Relaxed point defects in CdThK2O4 (P2/m)

Each is one defect in a periodic cell, named by the atoms that it adds and removes. Nearby atoms may have rearranged, and its site needn't be the most stable one. Unless it was free, the lattice is the bulk crystal's, which may come from another functional.

One Cd vacancy (Cd7K16O32Th8, net moment 2 μB), relaxed in r2SCAN:
63
Lattice="-3.9097 7.2279 -6.1956 -3.9097 -7.2279 -6.1956 -19.7699 0 -12.2499" pbc="T T T"
O -21.561 0 -19.707
Th -20.686 -1.81 -18.475
Th -20.686 1.81 -18.475
O -19.771 -3.606 -17.276
O -22.639 -1.776 -17.26
O -22.639 1.776 -17.26
O -19.771 3.606 -17.276
O -22.515 -5.183 -17.209
O -19.815 0 -17.236
O -22.515 5.183 -17.209
K -18.776 -5.414 -15.379
K -15.7 0 -15.428
K -18.776 5.414 -15.379
K -18.755 -1.779 -15.342
K -21.66 0 -15.285
K -18.755 1.779 -15.342
O -17.491 0 -13.577
O -11.673 0 -13.596
O -14.833 -5.438 -13.515
O -17.66 -3.633 -13.545
O -14.844 -1.814 -13.47
O -14.844 1.814 -13.47
O -17.66 3.633 -13.545
O -14.833 5.438 -13.515
Cd -13.795 -3.643 -12.321
Th -16.835 -1.792 -12.299
Th -10.755 -1.792 -12.342
Cd -13.795 0 -12.321
Th -16.835 1.792 -12.299
Th -10.755 1.792 -12.342
Cd -13.795 3.643 -12.321
O -12.745 -1.814 -11.171
O -12.745 1.814 -11.171
O -12.756 -5.438 -11.126
O -9.929 -3.633 -11.096
O -10.098 0 -11.064
O -9.929 3.633 -11.096
O -12.756 5.438 -11.126
O -15.916 0 -11.045
K -5.929 0 -9.356
K -8.813 -5.414 -9.262
K -8.834 -1.779 -9.299
K -8.834 1.779 -9.299
K -8.813 5.414 -9.262
K -11.84 -3.614 -9.223
K -11.889 0 -9.213
K -11.84 3.614 -9.223
O -5.075 -5.183 -7.432
O -7.819 -3.606 -7.365
O -4.95 -1.776 -7.381
O -7.775 0 -7.405
O -4.95 1.776 -7.381
O -7.819 3.606 -7.365
O -5.075 5.183 -7.432
Cd -3.91 -3.565 -6.196
Th -6.904 -1.81 -6.166
Cd -3.91 0 -6.196
Th -6.904 1.81 -6.166
Cd -3.91 3.565 -6.196
Cd -9.885 0 -6.125
O -6.029 0 -4.934
K -1.955 -3.614 -3.098
K -1.955 3.614 -3.098
